Relaxed structures: amorphous SiO2/HfO2 with an oxide layer of 75% Gd and 25% Ta

Each slab has the added oxide between SiO2 below and HfO2 above. Learned potentials melted, quenched and relaxed it. DFT then relaxed only its middle, for up to 12 steps.

A slab (Gd6Hf24O110Si24Ta2), relaxed in r2SCAN:
166
Lattice="10.5 0 0 0 10.5 0 0 0 29" pbc="T T F"
O 3.533 9.895 5.023
O 1.272 0.677 5.112
O 3.287 2.171 5.079
O 3.229 7.18 5.373
O 9.991 2.781 5.466
Si 2.821 0.724 5.626
O 2.45 4.68 5.59
O 9.232 0.253 5.815
O 5.011 3.895 5.767
Si 0.002 1.269 5.873
O 7.404 2.807 5.923
Si 3.462 3.5 5.986
Si 3.416 8.642 6.054
Si 2.376 6.126 6.284
Si 8.826 3.444 6.394
O 0.836 6.633 6.446
O 8.62 5.064 6.493
Si 6.089 3.212 6.77
O 1.993 8.897 6.85
O 7.237 9.408 6.941
O 4.726 8.61 6.987
Si 8.752 9.887 7.115
O 3.221 0.674 7.232
O 6.768 6.92 7.187
O 9.786 8.64 7.287
O 0.48 1.343 7.433
Si 0.744 7.982 7.376
O 5.498 1.942 7.592
O 3.233 3.182 7.585
Si 7.53 5.58 7.609
Si 6.188 8.374 7.605
O 6.457 4.384 7.822
O 3.021 6.167 7.799
O 9.069 2.975 7.936
Si 3.953 1.817 8.134
O 8.807 0.345 8.434
Si 9.789 1.639 8.493
O 1.15 7.542 8.917
O 8.206 5.682 9.096
Si 2.601 6.848 9.249
O 6.208 8.537 9.175
O 3.743 1.841 9.692
O 3.656 8.026 9.675
O 10.049 1.858 10.062
Si 5.011 8.712 10.214
O 2.582 5.826 10.515
Si 8.311 5.178 10.632
O 4.904 10.264 10.552
O 9.665 4.306 10.897
Si 4.422 1.216 11.006
O 7.063 4.3 11.23
Si 10.029 2.784 11.415
O 5.651 2.105 11.545
O 8.304 6.562 11.501
O 5.622 8.026 11.52
O 4.503 4.463 11.761
O 1.046 2.531 11.966
Si 3.185 5.399 11.988
O 3.291 1.086 12.101
Si 5.855 3.635 12.099
O 0.973 10.363 12.421
Si 1.768 1.229 12.612
O 9.048 2.458 12.668
O 3.7 6.771 12.752
Si 5.115 7.497 12.927
O 2.191 4.74 13.029
Si 7.859 6.879 13.022
O 6.302 6.457 13.403
O 8.075 8.446 13.377
O 6.177 3.519 13.705
Gd 10.212 9.198 13.675
O 8.75 5.837 13.911
O 5.088 8.591 14.096
O 2.046 1.567 14.197
Gd 8.268 3.443 14.45
Gd 6.728 10.155 14.688
O 4.658 0.737 15.004
Gd 1.988 3.913 14.966
O 10.497 7.515 15.042
O 8.992 10.44 15.095
O 10.437 4.489 15.489
O 0.936 10.185 15.49
Ta 2.894 0.395 15.696
Ta 9.552 6.098 15.737
O 7.337 1.974 15.956
Gd 5.041 7.341 16.025
Gd 5.225 2.719 16.148
O 3.324 5.292 16.114
O 7.813 5.286 16.137
Si 10.053 0.007 16.33
O 2.956 2.228 16.305
O 6.788 8.801 16.279
O 3.449 9.066 16.277
O 9.927 1.3 17.32
O 9.773 9.408 17.513
O 2.1 0.205 17.684
O 9.282 6.804 17.664
O 4.666 0.937 17.764
O 6.627 3.645 17.839
O 6.632 6.947 17.91
O 1.516 7.105 17.894
Hf 7.99 2.055 18.037
O 1.556 3.675 17.956
O 4.089 3.674 18.044
O 4.032 7.142 17.987
O 9.197 3.749 18.07
Hf 7.822 8.708 18.07
O 7.355 0.148 18.191
Hf 2.724 5.381 18.151
Hf 2.658 8.758 18.206
Hf 7.839 5.297 18.281
Hf 2.776 2.027 18.379
Hf 10.434 0.139 19.356
Hf 5.564 0.265 19.434
Hf 0.06 7.134 19.409
Hf 0.125 3.627 19.457
Hf 5.381 3.638 19.55
Hf 5.338 7.102 19.523
O 6.399 8.845 19.55
O 1.176 1.781 19.629
O 1.133 8.99 19.568
O 6.573 1.994 19.686
O 1.153 5.412 19.657
O 9.176 1.8 19.841
O 6.449 5.354 19.801
O 9.102 8.823 19.848
O 3.909 9.013 19.782
O 3.893 5.436 19.891
O 9.137 5.529 19.913
O 3.987 1.928 19.989
O 5.056 0.167 21.543
O 5.057 3.664 21.544
O 5.058 7.166 21.54
O 10.307 0.157 21.558
O 10.309 3.659 21.56
O 10.309 7.161 21.561
O 2.529 0.161 21.739
O 2.531 3.664 21.742
O 7.783 3.667 21.749
O 2.528 7.164 21.737
O 7.785 7.169 21.749
O 7.781 0.171 21.75
Hf 3.648 1.914 22.025
Hf 8.899 1.917 22.044
Hf 3.647 5.416 22.024
Hf 8.9 5.417 22.045
Hf 3.647 8.914 22.022
Hf 8.899 8.92 22.043
Hf 1.067 0.16 23.137
Hf 6.308 0.169 23.132
Hf 1.068 3.661 23.139
Hf 6.309 3.668 23.132
Hf 1.067 7.162 23.139
Hf 6.309 7.169 23.129
O 5.018 1.921 23.5
O 10.276 1.911 23.513
O 5.016 5.421 23.498
O 10.272 5.41 23.517
O 5.017 8.918 23.496
O 10.272 8.917 23.516
O 2.219 1.91 23.556
O 7.459 1.92 23.567
O 2.215 5.415 23.557
O 7.457 5.419 23.561
O 2.216 8.909 23.557
O 7.456 8.92 23.562

A slab (Gd6Hf24O110Si24Ta2), relaxed in r2SCAN:
166
Lattice="10.5 0 0 0 10.5 0 0 0 29" pbc="T T F"
O 6.418 1.572 5.129
O 4.098 6.416 5.13
O 6.151 4.342 5.155
O 1.29 6.825 5.174
O 8.534 3.008 5.302
O 9.166 7.465 5.274
O 7.341 9.453 5.436
O 0.769 2.7 5.701
Si 6.956 3.012 5.698
O 6.619 6.899 5.706
O 4.811 10.078 5.694
O 10.021 4.987 5.764
Si 5.498 5.743 5.762
Si 6.309 0.128 5.888
Si 10.364 6.546 5.904
Si 2.75 7.057 5.869
Si 7.791 7.989 5.989
Si 9.867 3.431 6.109
O 2.774 8.665 6.1
O 2.642 0.963 6.159
Si 3.431 10.082 6.523
Si 2.055 2.389 6.657
O 3.116 3.634 6.678
O 6.863 2.955 7.332
O 5.06 5.32 7.269
O 2.64 6.227 7.263
O 6.517 0.387 7.473
O 10.346 6.828 7.516
Si 3.524 4.917 7.622
O 8.091 8.083 7.597
O 9.66 3.035 7.684
O 3.594 10.123 8.129
O 1.585 2.335 8.215
Si 6.589 1.735 8.359
Si 9.029 7.041 8.436
O 8.13 5.674 8.61
Si 0.175 2.705 8.912
O 5.203 1.78 9.222
O 3.485 4.513 9.159
O 7.699 1.545 9.515
O 1.594 9.048 9.54
Si 3.141 9.569 9.574
O 9.601 7.841 9.739
O 10.225 1.411 9.778
O 0.066 3.979 9.95
O 6.1 4.366 9.979
Si 7.233 5.52 9.969
O 4.08 8.303 10.052
O 6.462 6.933 10.234
Si 4.498 4.391 10.415
Si 0.558 8.168 10.433
O 3.303 0.375 10.545
Si 8.832 1.456 10.63
Si 4.578 1.471 10.723
Si 5.001 7.281 10.937
O 8.401 5.271 11.089
O 1.149 6.846 11.074
O 4.126 3.012 11.175
O 4.324 5.809 11.218
Si 9.608 4.193 11.258
O 8.86 2.788 11.56
O 8.821 0.225 11.677
O 5.422 0.748 11.849
O 0.254 9.078 11.82
O 5.394 8.021 12.293
O 0.023 4.58 12.553
Si 10.036 10.278 12.69
Gd 0.754 7.087 13.182
Gd 4.371 9.815 13.248
O 0.486 0.902 13.327
Gd 7.434 8.164 13.316
O 9.124 6.822 13.659
O 2.437 8.339 13.859
O 9.323 9.548 13.947
Si 0.148 4.184 14.131
O 3.237 0.928 14.235
O 6.304 9.773 14.24
O 1.367 3.157 14.387
O 6.356 6.638 14.667
O 9.265 3.894 14.871
O 0.875 5.452 14.895
Ta 1.644 1.226 14.981
O 4.407 4.046 15.306
Gd 8.717 6.181 15.689
O 1.273 9.997 15.697
Hf 2.552 4.372 15.848
O 3.32 6.295 15.763
Hf 2.611 8.235 15.818
O 4.38 8.973 15.753
Ta 5.414 5.59 15.862
O 7.92 8.336 15.979
Hf 9.588 9.786 15.992
O 7.76 0.427 16.099
Gd 8.115 2.552 16.221
O 0.124 7.845 16.193
Hf 6.322 9.487 16.196
O 6.979 4.599 16.304
O 10.239 1.311 16.466
O 2.403 2.282 16.485
O 5.326 6.468 17.548
O 2.808 4.514 17.811
O 4.438 0.026 17.932
O 9.275 6.295 17.872
O 2.188 8.464 17.951
O 9.638 9.587 18.075
Hf 0.223 7.74 18.208
O 8.777 2.526 18.278
O 6.687 9.807 18.32
Gd 3.404 2.209 18.449
O 5.884 2.166 18.402
Hf 0.113 1.458 18.561
O 1.861 0.496 18.958
Si 5.75 0.591 18.972
O 1.221 3.025 19.18
O 1.135 6.323 19.232
Hf 3.219 9.55 19.323
O 6.816 4.751 19.498
Hf 5.367 6.268 19.482
Hf 2.103 4.772 19.663
Hf 8.463 6.019 19.655
O 6.987 7.445 19.679
Hf 8.225 9.579 19.657
Hf 7.569 2.855 19.773
O 4.45 0.66 20.122
O 9.569 0.678 20.099
O 7.008 0.817 20.096
O 4.117 4.574 20.053
O 4.204 7.851 20.054
O 9.521 7.884 20.057
O 9.239 4.243 20.198
O 2.932 2.562 21.747
O 8.182 2.562 21.75
O 2.932 6.065 21.747
O 8.182 6.063 21.749
O 2.933 9.562 21.746
O 8.182 9.561 21.748
O 0.21 2.56 21.949
O 5.461 2.562 21.945
O 0.21 6.059 21.947
O 5.461 6.061 21.944
O 0.211 9.56 21.946
O 5.46 9.562 21.943
Hf 4.35 0.813 22.231
Hf 9.599 0.808 22.234
Hf 4.349 4.312 22.23
Hf 9.598 4.309 22.235
Hf 4.348 7.811 22.229
Hf 9.598 7.809 22.234
Hf 1.685 2.559 23.334
Hf 6.935 2.56 23.334
Hf 1.686 6.058 23.334
Hf 6.935 6.061 23.334
Hf 1.687 9.558 23.333
Hf 6.934 9.561 23.333
O 2.983 0.811 23.703
O 8.231 0.81 23.706
O 2.981 4.311 23.702
O 8.231 4.312 23.708
O 2.982 7.812 23.705
O 8.231 7.812 23.709
O 0.541 0.808 23.759
O 5.79 0.812 23.756
O 0.54 4.309 23.762
O 5.79 4.312 23.758
O 0.542 7.809 23.759
O 5.79 7.812 23.756

A slab (Gd6Hf24O110Si24Ta2), relaxed in r2SCAN:
166
Lattice="10.5 0 0 0 10.5 0 0 0 29" pbc="T T F"
O 2.559 4.74 5.018
O 4.433 6.752 5.032
O 5.259 4.156 5.087
O 10.474 4.151 5.355
Si 4.066 5.213 5.465
O 2.59 8.597 5.464
O 5.133 9.379 5.527
O 5.955 1.586 5.572
O 10.284 9.016 5.742
O 7.864 3.404 5.765
Si 4.122 8.143 5.871
Si 6.244 3.152 5.952
Si 1.242 4.993 5.969
O 0.971 6.608 6.001
O 7.634 10.082 6.029
Si 6.064 0.06 6.186
Si 1.165 8.214 6.172
Si 9.262 3.897 6.43
Si 8.955 9.348 6.668
O 3.843 5.244 7.064
O 9.126 5.378 7.072
O 8.441 7.936 7.242
O 5.896 3.523 7.498
O 1.379 4.453 7.521
O 4.256 7.725 7.469
O 9.848 2.943 7.644
O 5.434 0.229 7.686
O 1.408 8.662 7.705
O 6.817 6.023 7.845
Si 8.358 6.497 7.922
O 9.446 10.3 7.882
Si 3.867 6.323 8.258
Si 0.545 3.571 8.618
Si 6.134 4.733 8.559
O 1.42 2.323 9.209
Si 1.87 8.496 9.196
Si 5.878 0.302 9.251
O 4.803 5.439 9.261
O 2.891 7.155 9.319
O 7.478 0.433 9.415
O 8.763 6.343 9.465
Si 8.998 10.395 9.463
O 1.937 10.091 9.662
O 6.967 4.095 9.752
O 5.219 1.632 9.898
O 0.105 4.542 9.861
O 0.629 7.77 9.879
O 10.084 0.836 10.177
Si 1.217 1.012 10.211
O 5.366 9.576 10.222
O 8.946 9.038 10.4
Si 9.496 5.467 10.633
Si 10.13 8.143 11.062
Si 7.062 4.163 11.388
Si 5.296 2.025 11.464
O 8.63 4.482 11.574
O 1.701 1.348 11.701
O 9.835 6.674 11.682
O 3.236 9.411 11.79
Si 4.856 9.539 11.778
O 6.732 2.635 11.89
O 4.103 3.017 11.863
O 6.025 5.195 12.016
O 0.53 8.986 12.108
O 5.008 0.629 12.357
Gd 3.983 5.287 12.541
O 5.553 8.393 12.67
Si 2.032 8.737 12.652
O 2.588 7.225 12.889
Gd 2.966 1.775 13.363
O 1.999 9.403 14.135
O 3.377 3.849 14.199
O 7.255 6.123 14.433
Ta 6.237 7.736 14.488
O 4.403 6.298 14.57
O 7.51 9.028 14.601
O 0.971 6.828 14.959
Hf 2.811 7.609 15.039
O 4.643 8.967 15.14
O 0.051 3.913 15.505
O 3.094 0.908 15.551
O 9.692 1.324 15.782
Hf 3.901 4.68 15.918
Gd 0.971 10.294 16.079
Si 9.647 2.869 16.308
Hf 7.424 5.487 16.299
O 6.029 0.619 16.449
Hf 0.707 5.61 16.382
O 6.276 7.297 16.434
Gd 8.141 10.194 16.354
O 8.132 3.449 16.534
Ta 4.347 10.307 16.473
O 5.693 4.279 16.617
O 2.761 6.235 16.591
O 9.31 6.178 16.706
O 2.549 8.857 16.728
O 2.457 3.695 16.896
O 9.945 9.023 16.925
O 10.329 2.836 17.895
O 4.651 9.134 18.046
O 1.211 0.7 18.137
O 4.116 1.419 18.08
Gd 6.305 2.528 18.128
O 0.809 6.824 18.167
O 7.681 8.927 18.218
O 8.25 1.127 18.346
O 7.511 6.248 18.297
Hf 2.392 2.405 18.427
O 4.43 6.447 18.413
Hf 9.403 7.586 18.376
Hf 2.656 7.504 18.505
Hf 6.042 7.705 18.624
Si 9.275 2.252 19.017
O 8.382 3.499 19.421
O 2.96 3.836 19.602
O 5.91 4.135 19.561
O 2.376 9.142 19.636
O 9.685 9.299 19.785
Gd 4.334 10.466 19.888
Hf 4.249 5.206 20.032
Hf 7.667 5.24 20.045
Hf 7.746 10.205 19.963
Hf 0.901 10.382 19.963
O 6.292 1.214 20.185
O 9.216 6.593 20.197
O 6.158 9.076 20.179
O 9.824 1.46 20.317
O 2.446 1.297 20.369
O 6.08 6.541 20.442
O 2.799 6.652 20.357
O 0.85 0.15 22.056
O 4.348 0.151 22.056
O 7.851 0.151 22.056
O 0.848 5.402 22.054
O 4.349 5.402 22.055
O 7.85 5.401 22.053
O 0.849 2.676 22.248
O 7.847 2.677 22.248
O 0.848 7.928 22.246
O 4.349 7.928 22.249
O 7.848 7.927 22.248
O 4.349 2.677 22.25
Hf 2.598 1.561 22.539
Hf 6.098 1.562 22.539
Hf 9.597 1.562 22.538
Hf 2.598 6.813 22.537
Hf 6.098 6.813 22.537
Hf 9.598 6.812 22.536
Hf 0.849 4.148 23.637
Hf 4.349 4.148 23.637
Hf 7.849 4.149 23.637
Hf 0.849 9.398 23.638
Hf 4.35 9.398 23.639
Hf 7.85 9.398 23.639
O 2.599 0.192 24.014
O 6.098 0.19 24.013
O 9.6 0.192 24.013
O 2.598 5.442 24.011
O 6.1 5.441 24.01
O 9.598 5.442 24.011
O 2.599 3.001 24.063
O 6.098 3 24.066
O 9.598 3.001 24.06
O 2.598 8.25 24.063
O 6.099 8.249 24.064
O 9.599 8.25 24.062

A slab (Gd6Hf24O110Si24Ta2), relaxed in r2SCAN:
166
Lattice="10.5 0 0 0 10.5 0 0 0 29" pbc="T T F"
O 8.712 0.802 5.092
O 0.924 1.578 5.207
O 3.072 6.178 5.248
O 3.571 0.845 5.259
O 9.361 3.34 5.334
O 2.744 3.464 5.348
O 8.337 8.736 5.534
O 6.132 10.405 5.49
Si 9.87 1.815 5.672
O 0.664 5.128 5.655
O 8.807 6.131 5.744
O 4.128 8.732 5.718
Si 2.43 1.911 5.776
Si 7.721 10.218 5.836
Si 2.249 4.91 5.896
Si 4.583 10.281 6.017
Si 9.651 4.77 6.078
Si 3.612 7.319 6.304
Si 8.448 7.494 6.574
O 4.711 6.505 7.183
O 9.931 1.533 7.276
O 7.008 7.413 7.268
O 2.352 7.602 7.314
O 2.51 1.845 7.403
O 7.852 10.403 7.448
O 2.392 4.998 7.521
O 4.439 0.126 7.62
O 9.295 4.494 7.651
O 7.606 2.42 7.944
O 9.434 7.773 7.852
O 6.715 4.896 8.032
Si 6.062 6.389 8.043
Si 8.604 1.15 8.129
Si 3.667 1.329 8.422
Si 7.96 3.932 8.403
Si 2.115 6.365 8.353
O 4.771 2.489 8.798
O 0.731 6.612 9.122
Si 10.31 7.945 9.19
O 0.702 9.328 9.324
O 2.729 0.734 9.571
O 8.953 0.766 9.62
O 3.154 6.293 9.612
O 5.729 6.744 9.585
O 8.357 3.987 9.982
Si 1.714 10.218 10.3
Si 5.06 2.841 10.401
Si 4.528 6.004 10.414
O 4.898 4.429 10.504
O 9.373 7.854 10.508
O 6.562 2.393 10.837
Si 9.525 0.769 11.094
O 0.661 0.722 11.183
O 2.618 9.294 11.193
Si 7.85 3.253 11.345
O 4.1 2.084 11.48
O 9.059 2.163 11.82
O 4.398 6.512 11.921
Si 9.392 8.409 12.039
O 9.001 10.031 11.964
O 7.557 4.223 12.574
Gd 2.735 7.87 12.729
O 0.37 8.275 12.714
O 8.31 7.787 13.032
Si 3.854 2.277 13.094
O 3.487 3.783 13.402
O 2.716 1.251 13.691
Gd 0.385 1.683 13.819
O 5.363 2.093 13.822
O 0.616 3.789 13.752
Gd 4.804 5.36 13.951
O 2.456 6.06 14.129
O 4.581 7.647 14.186
Gd 8.767 4.479 14.379
Gd 6.689 8.451 14.399
O 10.38 6.012 14.465
Si 1.239 5.075 14.568
O 7.026 0.198 14.742
O 2.304 9.008 14.699
O 8.948 2.33 14.845
Gd 10.472 8.144 14.937
Si 5.832 1.262 15.127
O 9.808 10.354 15.144
O 6.943 5.718 15.319
Hf 2.671 0.195 15.639
O 4.532 0.536 15.65
O 8.345 7.818 15.806
O 1.251 1.55 16.03
Hf 3.646 7.606 16.034
Ta 8.509 0.872 16.062
O 1.4 4.652 16.132
O 4.359 5.707 16.159
O 5.528 8.592 16.28
O 6.576 1.992 16.398
Si 7.91 6.414 16.473
O 1.469 7.407 16.6
O 9.049 5.27 16.7
O 2.746 9.548 17.315
O 9.101 1.968 17.536
O 7.753 10.183 17.497
Hf 0.465 5.578 17.596
O 4.643 3.422 17.805
O 7.129 6.711 17.935
Hf 0.712 1.85 17.968
Hf 5.365 5.268 17.957
O 4.447 7.302 17.982
O 9.88 7.373 17.953
O 10.495 10.363 18.045
O 5.201 0.263 18.169
Hf 6.039 8.933 18.161
Hf 1.02 8.636 18.303
O 0.217 3.746 18.431
Ta 5.89 2.168 18.464
O 6.982 3.944 18.564
O 2.347 1.398 18.854
O 1.703 6.467 18.974
Hf 8.817 0.07 19.349
Hf 8.849 3.415 19.378
Hf 3.597 0.09 19.507
O 7.5 1.685 19.541
Hf 8.698 7.264 19.545
O 7.513 8.888 19.595
Hf 3.406 7.164 19.664
O 9.378 5.365 19.811
O 4.76 5.564 19.829
O 2.308 8.943 19.789
O 10.049 1.744 19.933
O 4.841 8.829 19.936
O 4.828 1.79 20.004
O 10.04 8.796 19.99
O 3.595 0.095 21.618
O 8.848 0.089 21.617
O 3.596 3.583 21.609
O 8.851 3.601 21.609
O 3.602 7.072 21.615
O 8.854 7.1 21.607
O 0.874 0.091 21.823
O 6.12 0.093 21.812
O 0.873 3.594 21.81
O 6.125 3.592 21.797
O 0.881 7.095 21.807
O 6.127 7.088 21.798
Hf 5.004 1.843 22.099
Hf 10.261 1.844 22.101
Hf 5.005 5.338 22.093
Hf 10.261 5.346 22.094
Hf 5.012 8.838 22.096
Hf 10.261 8.841 22.106
Hf 2.346 0.09 23.206
Hf 7.592 0.094 23.197
Hf 2.345 3.59 23.198
Hf 7.589 3.596 23.189
Hf 2.344 7.086 23.2
Hf 7.595 7.091 23.189
O 1.194 1.844 23.631
O 3.635 1.843 23.575
O 6.442 1.849 23.622
O 8.881 1.85 23.563
O 1.192 5.344 23.627
O 3.635 5.329 23.569
O 6.44 5.343 23.618
O 8.882 5.351 23.56
O 1.196 8.836 23.637
O 3.636 8.834 23.563
O 6.446 8.839 23.621
O 8.884 8.842 23.573

A slab (Gd6Hf24O110Si24Ta2), relaxed in r2SCAN:
166
Lattice="10.5 0 0 0 10.5 0 0 0 30" pbc="T T F"
O 4.519 5.859 5.48
O 6.736 7.377 5.619
O 4.384 8.617 5.581
O 4.951 3.143 5.814
O 5.227 0.574 6.016
O 8.844 5.83 5.957
Si 5.155 7.275 6.003
O 8.979 3.137 6.156
O 2.621 10.382 6.268
O 0.638 4.596 6.413
Si 4.517 4.554 6.471
Si 4.161 9.939 6.488
Si 8.043 7.101 6.553
O 9.036 8.365 6.615
O 8.569 0.456 6.662
O 1.422 2.11 6.723
Si 9.541 4.578 6.672
Si 5.426 1.963 6.831
Si 8.461 1.982 7.178
O 3.075 4.313 7.164
Si 1.598 0.597 7.304
Si 1.624 3.633 7.278
O 6.899 2.22 7.397
Si 9.264 9.726 7.452
O 0.322 10.137 7.497
O 5.689 4.797 7.577
O 5.017 7.252 7.629
O 7.51 6.721 8.051
O 4.37 9.854 8.127
O 4.508 1.939 8.185
O 9.303 4.631 8.306
Si 6.006 6.187 8.35
O 9.339 2.092 8.559
O 2.257 0.732 8.783
O 1.1 3.578 8.831
O 8.564 9.489 8.919
Si 3.866 0.668 8.969
Si 10.008 3.449 9.191
O 5.615 6.137 9.877
Si 8.997 8.953 10.412
O 4.396 0.827 10.466
O 0.102 8.694 10.468
O 9.736 3.415 10.75
O 8.205 7.618 10.919
Si 5.272 6.571 11.38
O 2.615 8.759 11.454
O 5.165 8.203 11.622
O 8.591 9.997 11.575
Si 1.044 9.165 11.734
O 1.017 0.251 11.881
Si 4.179 1.433 11.948
O 3.915 5.9 11.888
O 9.305 5.586 12.043
O 2.816 2.275 12.133
Si 9.466 4.002 12.235
O 6.577 6.029 12.194
Si 8.085 6.619 12.185
O 5.248 2.626 12.439
Si 3.925 8.951 12.372
Gd 2.671 4.403 12.712
O 4.183 0.024 12.815
O 7.101 1.1 12.77
O 8.034 3.47 12.788
O 0.339 3.666 13.055
O 0.545 8.434 13.098
Si 8.203 10.499 13.05
Si 6.736 2.585 13.213
Gd 1.046 1.525 13.522
O 8.235 7.134 13.728
O 3.718 8.149 13.802
O 9.493 0.486 13.891
O 7.401 9.471 14.054
O 4.725 4.993 14.416
O 2.632 3.234 14.676
O 2.253 5.826 14.673
O 6.408 2.767 14.771
Si 7.434 8.037 14.805
Ta 4.007 6.62 14.868
Gd 10.421 9.183 14.959
O 1.335 0.297 15.41
O 5.946 7.627 15.354
Hf 4.566 3.074 15.46
O 10.013 4.897 15.479
Ta 1.232 4.378 15.8
O 8.472 8.142 16.066
O 4.113 1.326 16.279
O 3.615 7.007 16.726
O 0.928 8.015 16.659
O 1.107 2.723 16.766
Hf 2.337 0.955 17.011
O 3.215 9.408 17.046
O 4.396 3.999 17.114
Gd 9.677 6.436 17.091
Si 2.417 8.006 17.296
Gd 5.367 8.957 17.288
O 1.257 5.358 17.38
O 6.399 10.291 18.622
O 1.749 0.052 18.722
O 9.087 5.133 18.741
O 2.757 2.269 18.8
O 6.393 7.68 18.8
O 2.179 7.753 18.894
Gd 0.832 3.681 19.038
O 9.525 7.753 19.017
O 6.14 2.433 19.051
O 9.342 2.567 19.128
Hf 4.383 3.565 19.055
O 9.479 10.278 19.056
O 5.868 4.932 19.405
Hf 7.83 9.132 19.427
Hf 7.69 3.753 19.55
Hf 0.591 9.139 19.516
O 3.045 4.879 19.682
O 4.202 10.475 20.422
Hf 5.905 1.001 20.483
Hf 2.535 1.056 20.518
O 0.658 5.316 20.527
Hf 9.466 6.318 20.538
Hf 6.11 6.552 20.49
Hf 9.511 1.198 20.586
Hf 2.409 6.481 20.552
O 0.806 2.419 20.948
O 7.804 5.226 20.932
O 4.272 7.294 20.937
O 7.686 10.478 20.865
O 4.271 2.483 20.967
O 0.723 7.751 21.027
O 7.769 7.775 20.993
O 0.746 10.414 20.996
O 7.763 2.478 21.087
O 2.509 6.543 22.638
O 6.002 6.538 22.642
O 9.501 6.539 22.639
O 2.513 1.286 22.663
O 6.005 1.284 22.664
O 9.499 1.284 22.665
O 2.509 3.813 22.848
O 2.511 9.069 22.836
O 6.014 9.067 22.839
O 9.509 9.068 22.837
O 6.005 3.811 22.858
O 9.505 3.81 22.854
Hf 0.757 2.698 23.146
Hf 7.76 7.949 23.121
Hf 0.76 7.953 23.117
Hf 4.261 7.95 23.118
Hf 4.256 2.695 23.15
Hf 7.754 2.697 23.151
Hf 2.512 0.029 24.241
Hf 6.012 0.029 24.243
Hf 9.51 0.028 24.242
Hf 2.508 5.291 24.227
Hf 6.005 5.291 24.234
Hf 9.506 5.291 24.229
O 0.759 1.324 24.616
O 4.258 1.323 24.625
O 7.754 1.325 24.626
O 0.756 6.583 24.588
O 4.254 6.582 24.596
O 7.754 6.583 24.597
O 0.759 4.143 24.663
O 4.253 4.14 24.671
O 7.757 4.143 24.669
O 0.761 9.38 24.655
O 4.263 9.379 24.655
O 7.763 9.38 24.66
